Relaxed point defects in GeSSe (I212121)

Each is one defect in a periodic cell, named by the atoms that it adds and removes. Nearby atoms may have rearranged, and its site needn't be the most stable one. Unless it was free, the lattice is the bulk crystal's, which may come from another functional.

One S vacancy (Ge16S15Se16, charge +2), relaxed in r2SCAN:
47
Lattice="0 11.4412 0 11.8607 0 0 5.9303 5.7206 -9.2903" pbc="T T T"
Se 16.328 14.311 -9.288
Se 7.434 11.505 -9.243
Se 10.417 14.347 -9.207
Se 10.062 8.499 -8.992
Ge 12.157 7.685 -8.662
Ge 5.905 7.11 -8.119
Ge 5.918 12.89 -8.072
Ge 11.878 12.861 -8.104
S 4.587 5.728 -6.953
S 7.197 8.561 -7.009
S 13.263 8.625 -7.05
S 4.61 11.449 -6.965
S 10.581 11.442 -6.974
S 7.195 14.339 -6.927
S 13.234 14.29 -6.925
Ge 5.917 10.003 -5.862
Ge 11.891 10.021 -5.857
Ge 5.892 4.322 -5.799
Ge 12.122 3.772 -5.311
Se 10.051 14.371 -4.921
Se 10.437 8.531 -4.747
Se 4.459 8.583 -4.651
Se 7.449 11.382 -4.704
Se 13.372 11.395 -4.66
Se 4.407 2.919 -4.597
Se 7.332 5.77 -4.595
Se 13.179 5.631 -4.447
Ge 8.94 9.954 -3.564
Ge 2.995 9.989 -3.466
Ge 8.806 4.382 -3.41
Ge 3.04 4.343 -3.33
S 10.273 11.392 -2.449
S 4.271 11.475 -2.35
S 7.603 2.81 -2.338
S 1.66 2.909 -2.274
S 10.207 5.706 -2.306
S 1.693 8.587 -2.305
S 7.641 8.604 -2.341
S 4.315 5.787 -2.232
Ge 8.993 1.357 -1.315
Ge 2.878 1.344 -1.219
Ge 8.934 7.188 -1.185
Ge 2.986 7.212 -1.101
Se 7.27 11.518 -0.202
Se 10.357 2.783 -0.048
Se 7.448 5.779 -0.004
Se 1.436 11.382 -0.009

One S vacancy (Ge16S15Se16, charge -2), relaxed in r2SCAN:
47
Lattice="0 11.4412 0 11.8607 0 0 5.9303 5.7206 -9.2903" pbc="T T T"
Se 7.566 5.851 -9.259
Se 7.445 11.477 -9.287
Se 16.26 14.247 -9.262
Se 13.273 5.761 -9.143
Ge 5.98 7.164 -8.112
Ge 11.911 12.829 -8.076
Ge 5.935 12.866 -8.117
Ge 11.53 7.095 -7.859
S 13.109 8.694 -7.095
S 4.703 5.729 -6.963
S 10.545 11.434 -6.969
S 7.243 14.3 -7.001
S 7.236 8.615 -6.941
S 4.646 11.456 -6.943
S 13.152 14.132 -6.835
Ge 11.602 4.333 -6.151
Ge 11.897 10.026 -5.861
Ge 5.986 4.295 -5.818
Ge 5.928 10.019 -5.793
Se 13.306 5.664 -4.853
Se 7.561 5.625 -4.678
Se 4.404 8.62 -4.653
Se 4.482 2.941 -4.62
Se 10.432 8.603 -4.619
Se 7.43 11.407 -4.611
Se 13.309 11.453 -4.592
Se 10.491 2.776 -4.506
Ge 2.879 4.382 -3.575
Ge 8.979 4.139 -3.444
Ge 8.928 9.987 -3.432
Ge 2.943 10.052 -3.44
S 1.643 2.878 -2.451
S 4.225 5.766 -2.387
S 10.205 5.705 -2.341
S 1.665 8.611 -2.275
S 7.612 8.555 -2.329
S 10.16 11.45 -2.264
S 4.252 11.475 -2.328
S 7.599 2.876 -2.216
Ge 3.03 1.608 -1.239
Ge 8.888 7.091 -1.195
Ge 2.995 7.184 -1.187
Ge 8.802 1.353 -1.071
Se 4.573 2.967 -0.228
Se 7.377 5.681 -0.067
Se 10.389 2.794 -0.001
Se 4.514 8.557 -0.001

One S vacancy (Ge16S15Se16, charge +1, atomic moments summing to 0.6 μB), loosely relaxed in r2SCAN:
47
Lattice="0 11.4412 0 11.8607 0 0 5.9303 5.7206 -9.2903" pbc="T T T"
Se 13.4 11.517 -9.26
Se 9.993 8.574 -9.175
Se 7.487 11.51 -9.212
Se 10.456 14.36 -9.19
Ge 12.292 8.019 -9.022
Ge 5.893 7.105 -8.109
Ge 5.943 12.885 -8.071
Ge 11.912 12.887 -8.035
S 13.191 8.493 -7.01
S 7.203 8.55 -7.008
S 10.614 11.394 -7
S 4.638 11.454 -6.952
S 4.564 5.733 -6.944
S 7.192 14.363 -6.921
S 13.171 14.322 -6.847
Ge 11.929 9.967 -5.892
Ge 5.872 4.33 -5.79
Ge 5.938 9.999 -5.849
Se 9.96 14.432 -4.965
Ge 12.262 3.458 -4.878
Se 10.45 8.51 -4.754
Se 7.48 11.374 -4.703
Se 13.377 11.369 -4.67
Se 4.393 2.952 -4.579
Se 13.18 5.634 -4.573
Se 4.478 8.587 -4.635
Se 7.263 5.759 -4.517
Ge 8.973 9.93 -3.572
Ge 3 9.991 -3.464
Ge 8.78 4.349 -3.399
Ge 3.007 4.462 -3.406
S 13.433 2.91 -2.491
S 10.273 11.392 -2.458
S 10.195 5.677 -2.314
S 1.709 8.593 -2.286
S 7.668 8.59 -2.345
S 4.238 11.494 -2.348
S 7.574 2.794 -2.213
S 4.308 5.797 -2.218
Ge 8.971 1.262 -1.254
Ge 2.816 1.378 -1.265
Ge 8.954 7.171 -1.18
Ge 3.021 7.243 -1.078
Se 7.251 0.115 -0.105
Se 10.356 2.752 -0.059
Se 1.384 11.39 -0.053
Se 10.439 8.578 -0.021

One S vacancy (Ge16S15Se16, charge -1, atomic moments summing to 0.7 μB), relaxed in r2SCAN:
47
Lattice="0 11.4412 0 11.8607 0 0 5.9303 5.7206 -9.2903" pbc="T T T"
Se 7.469 5.768 -9.278
Se 16.323 8.544 -9.289
Se 7.418 11.478 -9.277
Se 13.366 5.718 -9.249
Se 16.279 14.277 -9.248
Ge 5.958 7.154 -8.11
Ge 5.933 12.879 -8.094
Ge 11.89 12.876 -8.069
Ge 11.7 6.936 -7.915
S 13.105 8.572 -7.054
S 4.671 5.728 -6.959
S 7.235 8.6 -6.96
S 10.56 11.442 -6.965
S 7.239 14.311 -6.969
S 4.641 11.453 -6.943
S 13.124 14.3 -6.909
Ge 11.731 4.517 -6.085
Ge 11.877 9.984 -5.876
Ge 5.955 4.297 -5.808
Ge 5.928 10.006 -5.81
Se 13.391 5.728 -4.752
Se 10.438 2.955 -4.671
Se 4.422 8.592 -4.661
Se 4.471 2.894 -4.626
Se 7.453 5.698 -4.644
Se 10.401 8.593 -4.643
Se 7.416 11.399 -4.622
Se 13.317 11.406 -4.648
Ge 2.914 4.312 -3.519
Ge 8.931 4.255 -3.466
Ge 2.953 10.017 -3.469
Ge 8.926 10.003 -3.447
S 1.639 2.847 -2.393
S 10.196 11.502 -2.36
S 7.61 2.893 -2.276
S 4.232 5.677 -2.298
S 10.202 5.731 -2.324
S 1.673 8.583 -2.306
S 7.624 8.585 -2.303
S 4.243 11.452 -2.342
Ge 2.977 1.494 -1.208
Ge 8.902 7.129 -1.166
Ge 2.979 7.157 -1.179
Ge 8.864 1.411 -1.146
Se 4.493 2.804 -0.033
Se 7.396 5.727 -0.006
Se 4.484 8.554 -0.006

One Se vacancy (Ge16S16Se15, charge +2), relaxed in r2SCAN:
47
Lattice="0 11.4412 0 11.8607 0 0 5.9303 5.7206 -9.2903" pbc="T T T"
Se 13.334 17.103 -9.287
Se 16.348 14.265 -9.212
Se 16.109 8.64 -8.979
Ge 11.82 7.116 -8.234
Ge 11.812 12.844 -8.182
Ge 6.002 12.872 -8.072
S 4.683 5.399 -7.064
S 10.405 5.76 -7.138
Ge 5.114 7.566 -7.079
S 13.055 14.334 -7.051
S 13.058 8.553 -7.022
S 10.492 11.428 -7.039
S 4.782 11.438 -6.851
S 7.329 14.257 -6.89
S 7.164 8.433 -6.848
Ge 11.704 4.33 -5.986
Ge 11.785 10.007 -5.906
Ge 6.071 4.216 -5.713
Ge 6.209 10.135 -5.736
Se 13.179 5.785 -4.812
Se 13.379 11.404 -4.82
Se 10.366 2.898 -4.68
Se 4.622 8.593 -4.713
Se 4.292 2.865 -4.589
Se 10.384 8.633 -4.604
Se 7.393 5.69 -4.491
Se 7.571 11.524 -4.481
Ge 2.702 4.405 -3.568
Ge 2.841 9.938 -3.587
Ge 8.968 4.281 -3.389
Ge 9.048 10.071 -3.306
S 1.739 2.691 -2.473
S 4.131 5.702 -2.452
S 1.584 8.511 -2.443
S 7.687 2.845 -2.253
S 10.254 5.718 -2.267
Ge 3.788 1.845 -2.214
S 7.698 8.63 -2.243
S 4.239 11.126 -2.247
S 10.331 11.509 -2.142
Ge 2.913 7.145 -1.241
Ge 8.939 7.133 -1.117
Ge 8.92 1.41 -1.032
Se 4.618 2.898 -0.291
Se 4.418 8.541 -0.097
Se 1.485 5.721 -0.013
Se 7.414 5.72 -0.004

One Se vacancy (Ge16S16Se15, charge -2), relaxed in r2SCAN:
47
Lattice="0 11.4412 0 11.8607 0 0 5.9303 5.7206 -9.2903" pbc="T T T"
Se 16.241 8.508 -9.151
Ge 6.067 6.845 -8.329
Ge 11.868 7.199 -8.161
Ge 5.947 12.908 -8.091
Ge 11.86 12.866 -8.114
S 7.202 8.57 -7.104
S 10.551 5.761 -7.008
S 10.575 11.437 -6.969
S 13.137 14.325 -6.992
S 7.18 14.43 -7.011
S 13.173 8.567 -6.938
S 4.674 11.492 -6.931
S 4.552 5.805 -6.795
Ge 11.836 4.328 -5.859
Ge 5.984 9.939 -5.915
Ge 5.809 4.33 -5.801
Ge 11.889 10.013 -5.825
Se 4.404 8.588 -4.768
Se 10.378 2.901 -4.666
Se 7.411 5.692 -4.662
Se 13.342 5.665 -4.66
Se 10.372 8.625 -4.649
Se 7.392 11.389 -4.642
Se 13.34 11.413 -4.619
Se 4.486 2.851 -4.527
Ge 8.88 4.294 -3.473
Ge 3.084 10.054 -3.474
Ge 8.917 10.051 -3.453
Ge 2.908 4.211 -3.392
S 4.343 11.525 -2.471
S 7.592 2.857 -2.355
S 4.213 5.768 -2.376
S 10.191 5.725 -2.331
S 7.613 8.608 -2.319
S 1.71 8.701 -2.278
S 10.2 11.49 -2.312
S 1.7 2.848 -2.186
Ge 2.951 7.184 -1.206
Ge 8.902 7.158 -1.197
Ge 8.906 1.486 -1.138
Ge 2.853 1.162 -0.947
Se 4.554 2.803 -0.15
Se 7.421 0.025 -0.01
Se 7.413 5.743 -0.019
Se 1.48 5.778 -0.005
Se 4.454 8.562 -0.001
Se 10.365 8.568 0.001

One Se vacancy (Ge16S16Se15, charge +1, atomic moments summing to 0.7 μB), loosely relaxed in r2SCAN:
47
Lattice="0 11.4412 0 11.8607 0 0 5.9303 5.7206 -9.2903" pbc="T T T"
Se 13.304 11.404 -9.283
Se 16.341 14.231 -9.283
Se 13.234 5.77 -9.232
Se 10.06 8.338 -9.141
Se 16.072 8.762 -9.054
Ge 6.063 12.882 -8.171
Ge 11.789 12.801 -8.135
Ge 11.734 7.14 -8.034
S 4.804 5.549 -7.331
Ge 5.14 7.693 -7.187
S 7.39 14.352 -7.108
S 10.473 11.406 -6.971
S 13.061 14.252 -6.999
S 10.439 5.658 -6.947
S 13.062 8.545 -6.889
S 7.184 8.569 -6.933
S 4.824 11.515 -6.891
Ge 11.761 4.233 -5.858
Ge 6.066 4.28 -5.936
Ge 11.784 10.021 -5.824
Ge 6.202 10.189 -5.743
Se 4.415 14.366 -4.895
Se 13.251 5.701 -4.761
Se 4.599 8.608 -4.828
Se 13.354 11.42 -4.723
Se 10.37 2.828 -4.562
Se 7.421 5.691 -4.642
Se 10.344 8.682 -4.523
Se 7.509 11.569 -4.428
Ge 2.916 4.333 -3.654
Ge 2.846 9.93 -3.542
Ge 8.887 4.266 -3.429
Ge 8.978 10.108 -3.245
S 1.981 2.694 -2.5
S 4.289 5.686 -2.507
S 1.623 8.409 -2.486
S 10.163 5.728 -2.318
S 7.563 2.895 -2.248
S 7.621 8.66 -2.196
S 4.227 10.987 -2.187
Ge 4.08 1.837 -2.125
S 10.238 11.56 -2.074
Ge 2.991 7.058 -1.31
Ge 8.868 7.122 -1.127
Ge 8.822 1.497 -1.006
Se 1.497 5.675 -0.108
Se 4.4 8.474 -0.062

One Ge vacancy (Ge15S16Se16, charge -4), loosely relaxed in r2SCAN:
47
Lattice="0 11.4412 0 11.8607 0 0 5.9303 5.7206 -9.2903" pbc="T T T"
Se 7.42 11.44 -9.255
Se 13.397 11.448 -9.259
Se 10.327 14.294 -9.273
Se 16.328 14.3 -9.263
Se 7.378 5.803 -9.196
Se 16.279 8.465 -9.147
Ge 11.848 7.145 -8.173
Ge 11.864 12.876 -8.154
Ge 5.949 12.875 -8.043
S 4.697 5.649 -7.055
S 7.229 8.742 -7.111
S 13.13 8.578 -6.985
S 10.574 11.446 -7.006
S 13.153 14.31 -7.007
S 10.586 5.729 -6.946
S 4.642 11.523 -6.879
S 7.239 14.247 -6.88
Ge 5.818 4.331 -5.909
Ge 6.055 9.974 -5.926
Ge 11.895 4.313 -5.819
Ge 11.827 9.982 -5.837
Se 7.46 5.684 -4.753
Se 4.399 8.601 -4.806
Se 13.446 5.672 -4.682
Se 10.276 8.638 -4.684
Se 10.442 2.899 -4.613
Se 13.278 11.388 -4.63
Se 4.582 2.841 -4.463
Se 7.251 11.445 -4.438
Ge 8.858 4.302 -3.491
Ge 3.023 9.99 -3.519
Ge 3.01 4.215 -3.432
Ge 8.855 10.094 -3.424
S 7.581 2.829 -2.46
S 4.278 11.475 -2.472
S 1.676 8.603 -2.355
S 1.706 2.871 -2.263
S 10.209 5.701 -2.334
S 4.237 5.76 -2.312
S 7.641 8.543 -2.297
S 10.152 11.45 -2.257
Ge 8.968 7.14 -1.17
Ge 2.905 7.159 -1.184
Ge 2.879 1.233 -1.105
Ge 8.943 1.591 -1.086
Se 4.455 2.789 -0.086
Se 7.359 11.48 -0.086

One Ge vacancy (Ge15S16Se16, charge -3, atomic moments summing to 0.6 μB), loosely relaxed in r2SCAN:
47
Lattice="0 11.4412 0 11.8607 0 0 5.9303 5.7206 -9.2903" pbc="T T T"
Se 16.322 14.297 -9.259
Se 7.003 6.101 -9.178
Se 16.69 8.206 -9.197
Se 7.419 11.443 -9.249
Ge 11.862 7.14 -8.221
Ge 11.863 12.87 -8.177
Ge 5.948 12.879 -8.044
S 4.701 5.584 -6.971
S 10.599 5.715 -7.014
S 13.12 8.585 -7.032
S 7.221 8.816 -7.014
S 10.561 11.449 -7.039
S 13.168 14.29 -7.039
S 4.607 11.544 -6.893
S 7.268 14.245 -6.901
Ge 11.899 4.291 -5.871
Ge 5.998 10.046 -5.866
Ge 11.816 9.992 -5.875
Ge 5.865 4.269 -5.849
Se 10.244 8.633 -4.767
Se 13.454 5.65 -4.75
Se 7.473 5.653 -4.686
Se 4.378 8.64 -4.738
Se 13.258 11.404 -4.654
Se 10.452 2.885 -4.644
Se 4.624 2.805 -4.389
Se 7.189 11.481 -4.341
Ge 3.025 4.232 -3.466
Ge 8.938 4.302 -3.465
Ge 2.93 9.988 -3.485
Ge 8.835 10.067 -3.478
S 1.629 2.947 -2.323
S 7.737 2.859 -2.275
S 10.276 5.698 -2.308
S 4.231 5.778 -2.347
S 7.648 8.527 -2.33
S 1.604 8.606 -2.304
S 4.12 11.445 -2.297
S 10.229 11.369 -2.348
Ge 8.985 7.143 -1.193
Ge 2.891 7.151 -1.198
Ge 2.722 1.35 -1.12
Ge 9.121 1.481 -1.113
Se 7.459 0.051 -0.074
Se 4.388 2.772 -0.072
Se 4.432 8.561 -0.054
Se 7.44 5.739 -0.037

One interstitial S atom (Ge16S17Se16, charge -2), loosely relaxed in r2SCAN:
49
Lattice="0 11.4412 0 11.8607 0 0 5.9303 5.7206 -9.2903" pbc="T T T"
Se 13.478 5.744 -9.272
Se 7.795 11.232 -9.195
Se 16.3 8.579 -9.085
Se 12.985 11.206 -9.148
S 15.189 13.946 -8.918
Ge 6.186 12.981 -8.409
Ge 11.88 7.13 -8.19
Ge 5.982 7.113 -8.063
Ge 11.698 12.763 -7.927
S 10.558 5.708 -7.062
S 4.818 5.506 -6.999
S 4.926 11.465 -7.037
S 7.288 8.465 -6.86
S 13.058 8.552 -6.916
S 7.549 14.103 -6.767
S 10.413 11.386 -6.706
S 12.987 14.163 -6.73
Ge 6.178 4.088 -5.87
Ge 11.809 4.37 -5.793
Ge 5.992 10.009 -5.793
Ge 11.76 9.917 -5.688
Se 4.398 8.538 -4.765
Se 4.505 14.22 -4.763
Se 13.449 5.702 -4.738
Se 7.43 5.65 -4.629
Se 13.323 11.307 -4.569
Se 10.464 2.986 -4.484
Se 10.353 8.476 -4.513
Se 7.477 11.21 -4.392
Ge 3.068 4.229 -3.59
Ge 2.982 9.875 -3.463
Ge 8.887 4.319 -3.361
Ge 8.925 9.774 -3.061
S 10.248 11.947 -2.704
S 7.288 8.237 -2.567
S 4.396 5.687 -2.542
S 1.746 2.823 -2.433
S 1.754 8.438 -2.265
S 4.287 11.342 -2.345
S 7.582 2.95 -2.171
S 10.015 5.74 -2.068
Ge 3 1.382 -1.261
Ge 9.001 1.506 -1.192
Ge 3.1 6.949 -1.206
Ge 8.37 6.951 -1.143
Se 10.147 9.809 -0.957
Se 4.438 2.816 -0.06
Se 1.478 11.463 -0.078
Se 4.492 8.465 -0.002

One interstitial S atom (Ge16S17Se16, charge -1, atomic moments summing to 0.7 μB), loosely relaxed in r2SCAN:
49
Lattice="0 11.4412 0 11.8607 0 0 5.9303 5.7206 -9.2903" pbc="T T T"
Se 7.332 5.846 -9.247
Se 10.448 14.057 -9.207
Se 7.741 11.089 -9.117
Se 13.255 11.158 -9.082
Se 16.211 8.802 -8.99
S 15.826 13.916 -9.043
Ge 11.923 7.125 -8.249
Ge 5.944 12.646 -8.221
Ge 5.846 7.25 -8.035
Ge 11.873 12.683 -7.933
S 10.659 5.606 -7.212
S 7.188 14.275 -7.125
S 4.593 5.692 -7.005
S 13.129 8.469 -6.919
S 13.174 14.162 -6.852
S 7.192 8.553 -6.813
S 10.553 11.337 -6.724
S 4.75 11.447 -6.63
Ge 5.943 4.225 -5.957
Ge 11.883 4.275 -5.899
Ge 11.791 9.775 -5.694
Ge 5.975 9.966 -5.562
Se 7.359 5.734 -4.791
Se 10.271 8.243 -4.761
Se 10.24 14.415 -4.832
Se 13.329 5.673 -4.664
Se 4.45 14.274 -4.747
Se 4.441 8.479 -4.492
Se 13.243 11.164 -4.444
Se 7.585 11.176 -4.285
Ge 8.833 4.384 -3.559
Ge 3 4.239 -3.542
Ge 2.938 9.819 -3.274
Ge 8.903 9.478 -3.237
S 10.42 12.286 -2.619
S 1.693 2.795 -2.435
S 4.334 5.628 -2.425
S 7.531 3.05 -2.336
S 10.139 5.646 -2.261
S 7.406 8.124 -2.309
S 4.21 11.341 -2.207
S 1.704 8.371 -2.087
Se 10.377 10.312 -1.551
Ge 2.944 1.437 -1.175
Ge 8.977 1.775 -1.204
Ge 3.053 6.871 -1.067
Ge 8.727 6.874 -1.024
Se 7.58 0.13 -0.164
Se 4.452 2.859 -0.032

One interstitial S atom (Ge16S17Se16, charge -3, atomic moments summing to 0.7 μB), loosely relaxed in r2SCAN:
49
Lattice="0 11.4412 0 11.8607 0 0 5.9303 5.7206 -9.2903" pbc="T T T"
Se 10.442 14.12 -9.229
Se 16.289 8.618 -9.068
Se 7.889 11.152 -9.147
Se 13.059 11.189 -9.069
S 15.245 14.005 -8.843
Ge 6.056 12.834 -8.624
Ge 11.931 7.111 -8.24
Ge 5.969 7.152 -8.054
Ge 11.722 12.7 -7.863
S 4.783 11.432 -7.168
S 10.6 5.675 -7.131
S 7.368 14.186 -7.056
S 4.765 5.638 -6.909
S 7.245 8.533 -6.859
S 13.09 8.521 -6.934
S 12.999 14.112 -6.659
S 10.437 11.336 -6.645
Ge 6.121 4.109 -5.936
Ge 11.817 4.364 -5.806
Ge 5.932 10.112 -5.846
Ge 11.76 9.814 -5.653
Se 4.509 14.218 -4.772
Se 7.421 5.644 -4.679
Se 13.448 5.695 -4.729
Se 4.436 8.564 -4.732
Se 7.363 11.367 -4.555
Se 10.425 3.014 -4.507
Se 10.353 8.393 -4.513
Se 13.318 11.234 -4.536
Ge 3.079 4.223 -3.585
Ge 8.873 4.359 -3.353
Ge 2.999 9.847 -3.412
Ge 8.875 9.841 -3.074
S 10.364 12.007 -2.667
S 4.425 5.685 -2.556
S 1.751 2.798 -2.457
S 7.257 8.173 -2.495
S 4.273 11.339 -2.288
S 7.602 2.957 -2.169
S 1.776 8.411 -2.196
S 10.02 5.754 -2.041
Ge 2.987 1.394 -1.222
Ge 9.066 1.524 -1.216
Ge 3.129 6.902 -1.169
Ge 8.399 6.997 -1.071
Se 10.213 9.858 -0.891
Se 4.463 2.826 -0.062
Se 1.467 0.027 -0.046
Se 7.627 0.014 -0.019

One interstitial Se atom (Ge16S16Se17, charge -2), loosely relaxed in r2SCAN:
49
Lattice="0 11.4412 0 11.8607 0 0 5.9303 5.7206 -9.2903" pbc="T T T"
Se 7.501 11.516 -9.221
Se 10.532 14.091 -9.236
Ge 12.015 12.378 -8.413
Ge 5.872 7.113 -8.244
Ge 11.986 7.297 -8.232
Ge 5.985 13.032 -8.194
Se 13.896 13.733 -7.839
S 10.614 5.847 -7.196
S 7.19 8.562 -7.151
S 4.662 11.518 -7.104
S 4.57 5.762 -7.021
S 13.28 8.548 -6.909
S 10.694 11.435 -6.848
S 7.232 14.341 -6.844
Ge 5.964 10.063 -5.998
S 12.816 14.174 -5.896
Ge 5.876 4.368 -5.841
Ge 11.945 9.947 -5.781
Ge 11.751 4.645 -5.682
Se 7.538 11.401 -4.875
Se 4.319 2.985 -4.725
Se 10.165 3.215 -4.704
Se 4.543 8.652 -4.729
Se 7.176 5.849 -4.557
Se 10.462 8.519 -4.627
Se 13.406 11.361 -4.567
Se 13.224 5.989 -4.442
Ge 8.892 9.941 -3.555
Ge 2.82 4.364 -3.503
Ge 8.703 4.463 -3.385
Ge 3.134 10.042 -3.438
S 7.544 2.697 -2.556
S 10.207 11.443 -2.504
S 4.199 5.769 -2.447
S 7.622 8.617 -2.373
S 1.668 2.883 -2.293
S 10.047 5.781 -2.262
S 1.804 8.693 -2.269
S 4.352 11.525 -2.313
Ge 8.914 1.415 -1.352
Ge 3.022 7.169 -1.17
Ge 3.011 1.478 -1.101
Ge 8.797 7.166 -0.922
Se 6.949 5.104 -0.544
Se 10.826 8.726 -0.356
Se 4.694 3.01 -0.245
Se 7.473 0.051 -0.064
Se 10.351 2.849 -0.14
Se 1.385 11.392 -0.131

One interstitial Se atom (Ge16S16Se17, charge -1, atomic moments summing to 0.6 μB), loosely relaxed in r2SCAN:
49
Lattice="0 11.4412 0 11.8607 0 0 5.9303 5.7206 -9.2903" pbc="T T T"
Se 7.517 11.46 -9.205
Se 10.486 14.18 -9.235
Ge 11.996 12.516 -8.424
Ge 5.918 7.184 -8.235
Ge 11.956 7.216 -8.199
Ge 5.989 12.944 -8.168
Se 13.883 13.809 -7.763
S 10.609 5.759 -7.151
S 4.611 5.757 -7.112
S 7.215 8.603 -7.091
S 13.259 8.572 -6.99
S 4.648 11.514 -7.03
S 10.695 11.441 -6.938
S 7.231 14.34 -6.908
Ge 5.886 4.371 -5.893
Ge 5.963 10.065 -5.93
Ge 11.933 9.956 -5.836
S 12.84 14.121 -5.823
Ge 11.739 4.593 -5.624
Se 4.311 3.005 -4.778
Se 7.528 11.415 -4.801
Se 10.136 3.125 -4.72
Se 10.432 8.547 -4.68
Se 4.546 8.631 -4.686
Se 7.21 5.824 -4.607
Se 13.395 11.342 -4.589
Se 13.191 5.973 -4.4
Ge 2.871 4.405 -3.516
Ge 8.917 9.963 -3.529
Ge 8.693 4.405 -3.425
Ge 3.094 10.008 -3.438
S 7.513 2.721 -2.476
S 4.225 5.793 -2.41
S 7.612 8.601 -2.389
S 10.228 11.438 -2.444
S 4.362 11.521 -2.369
S 1.673 2.915 -2.326
S 10.066 5.748 -2.337
S 1.767 8.686 -2.229
Ge 8.916 1.422 -1.321
Ge 3.021 1.488 -1.245
Ge 8.8 7.123 -1.057
Ge 3.006 7.169 -1.137
Se 7.077 5.343 -0.609
Se 10.759 8.595 -0.344
Se 10.385 2.87 -0.161
Se 1.52 0.063 -0.08
Se 4.53 2.903 -0.085
Se 7.472 11.475 -0.06

One interstitial Ge atom (Ge17S16Se16, charge +4), relaxed in r2SCAN:
49
Lattice="0 11.4412 0 11.8607 0 0 5.9303 5.7206 -9.2903" pbc="T T T"
Se 13.399 5.71 -9.197
Se 13.337 11.4 -9.212
Se 16.192 8.683 -9.117
Se 16.211 14.335 -9.145
Ge 11.715 7.007 -8.231
Ge 6.027 13.011 -8.182
Ge 5.99 7.172 -8.003
Ge 11.724 12.91 -8.014
Ge 14.676 10.154 -7.447
S 7.347 8.654 -7.032
S 10.379 11.443 -6.987
S 13.081 14.299 -6.951
S 10.466 5.726 -6.935
S 4.658 5.765 -6.915
S 12.949 8.504 -6.863
S 7.279 14.306 -6.897
S 4.772 11.534 -6.795
Ge 5.965 4.324 -5.765
Ge 11.795 4.301 -5.789
Ge 11.66 10.093 -5.795
Ge 6.081 9.931 -5.734
Se 13.681 11.309 -5.2
Se 4.434 8.515 -4.809
Se 13.32 5.707 -4.684
Se 4.468 2.887 -4.645
Se 10.344 2.872 -4.599
Se 7.427 5.756 -4.596
Se 7.389 11.425 -4.496
Se 10.435 8.67 -4.424
Ge 2.931 4.28 -3.511
Ge 3.055 9.952 -3.516
Ge 8.892 4.316 -3.44
Ge 8.882 10.059 -3.283
S 1.603 2.832 -2.416
S 4.234 5.714 -2.365
S 1.646 8.627 -2.424
S 4.246 11.451 -2.407
S 7.526 2.951 -2.273
S 10.257 5.695 -2.274
S 7.603 8.535 -2.222
S 10.176 11.553 -2.205
Ge 2.898 1.427 -1.27
Ge 2.954 7.177 -1.279
Ge 8.767 1.497 -1.152
Ge 9.016 7.154 -1.171
Se 4.439 2.804 -0.11
Se 1.448 5.798 -0.081
Se 4.522 8.562 -0.133
Se 1.339 11.503 -0.104

One interstitial Ge atom (Ge17S16Se16, charge +2), relaxed in r2SCAN:
49
Lattice="0 11.4412 0 11.8607 0 0 5.9303 5.7206 -9.2903" pbc="T T T"
Se 13.353 5.714 -9.184
Se 16.325 8.631 -9.236
Se 13.287 11.414 -9.244
Se 16.238 14.321 -9.173
Ge 11.66 6.994 -8.167
Ge 6.105 13.053 -8.185
Ge 6.028 7.195 -8.078
Ge 11.73 12.843 -8.062
Ge 14.806 10.044 -7.257
S 10.398 5.598 -6.983
S 4.711 5.795 -6.954
S 7.367 8.649 -7.009
S 10.377 11.402 -6.992
S 7.377 14.464 -7.029
S 13.054 14.246 -6.946
S 12.836 8.382 -6.79
S 4.932 11.679 -6.792
Ge 6.008 4.342 -5.825
Ge 11.775 4.261 -5.806
Ge 6.122 10.026 -5.783
Ge 11.623 10.012 -5.78
Se 4.34 8.659 -4.944
Se 13.388 11.385 -4.924
Se 4.488 2.908 -4.721
Se 13.32 5.7 -4.743
Se 7.431 5.734 -4.561
Se 10.353 2.855 -4.547
Se 10.322 8.613 -4.435
Se 7.399 11.427 -4.432
Ge 2.97 4.308 -3.574
Ge 2.944 10.03 -3.54
Ge 8.89 4.296 -3.394
Ge 8.877 10.03 -3.241
S 4.267 5.753 -2.45
S 1.659 2.887 -2.435
S 1.649 8.601 -2.432
S 4.247 11.451 -2.438
S 7.552 2.907 -2.23
S 10.205 5.721 -2.244
S 7.562 8.574 -2.155
S 10.184 11.502 -2.162
Ge 2.931 1.452 -1.309
Ge 2.979 7.168 -1.311
Ge 8.821 1.468 -1.093
Ge 8.925 7.139 -1.102
Se 1.448 0.069 -0.101
Se 4.446 2.804 -0.107
Se 1.466 5.803 -0.115
Se 4.458 8.54 -0.083

One interstitial Ge atom (Ge17S16Se16, charge +3, atomic moments summing to 0.7 μB), relaxed in r2SCAN:
49
Lattice="0 11.4412 0 11.8607 0 0 5.9303 5.7206 -9.2903" pbc="T T T"
Se 13.391 5.721 -9.172
Se 16.283 8.658 -9.187
Se 13.335 11.375 -9.191
Se 16.207 14.32 -9.16
Ge 11.693 6.997 -8.181
Ge 6.068 13.051 -8.186
Ge 6.021 7.191 -8.059
Ge 11.745 12.851 -8.047
Ge 14.806 10.038 -7.241
S 10.417 5.642 -6.976
S 4.693 5.786 -6.958
S 7.38 8.646 -7.017
S 10.366 11.416 -7.005
S 7.349 14.403 -6.982
S 13.073 14.257 -6.947
S 12.872 8.426 -6.785
S 4.879 11.645 -6.777
Ge 5.995 4.341 -5.816
Ge 11.778 4.268 -5.811
Ge 6.125 10 -5.788
Ge 11.62 10.052 -5.786
Se 4.273 8.663 -5.025
Se 13.475 11.387 -5.022
Se 4.488 2.913 -4.694
Se 13.309 5.684 -4.715
Se 10.341 2.862 -4.578
Se 7.433 5.74 -4.582
Se 10.356 8.637 -4.429
Se 7.381 11.409 -4.426
Ge 2.962 4.301 -3.545
Ge 2.941 10.026 -3.528
Ge 8.889 4.301 -3.41
Ge 8.878 10.029 -3.231
S 1.642 2.865 -2.429
S 4.266 5.754 -2.43
S 1.632 8.606 -2.434
S 4.25 11.44 -2.437
S 10.223 5.709 -2.255
S 7.539 2.918 -2.248
S 7.566 8.55 -2.166
S 10.188 11.518 -2.17
Ge 2.933 1.447 -1.302
Ge 2.97 7.175 -1.309
Ge 8.808 1.485 -1.115
Ge 8.945 7.124 -1.118
Se 1.428 0.076 -0.099
Se 4.464 2.796 -0.113
Se 1.455 5.816 -0.104
Se 4.5 8.533 -0.111
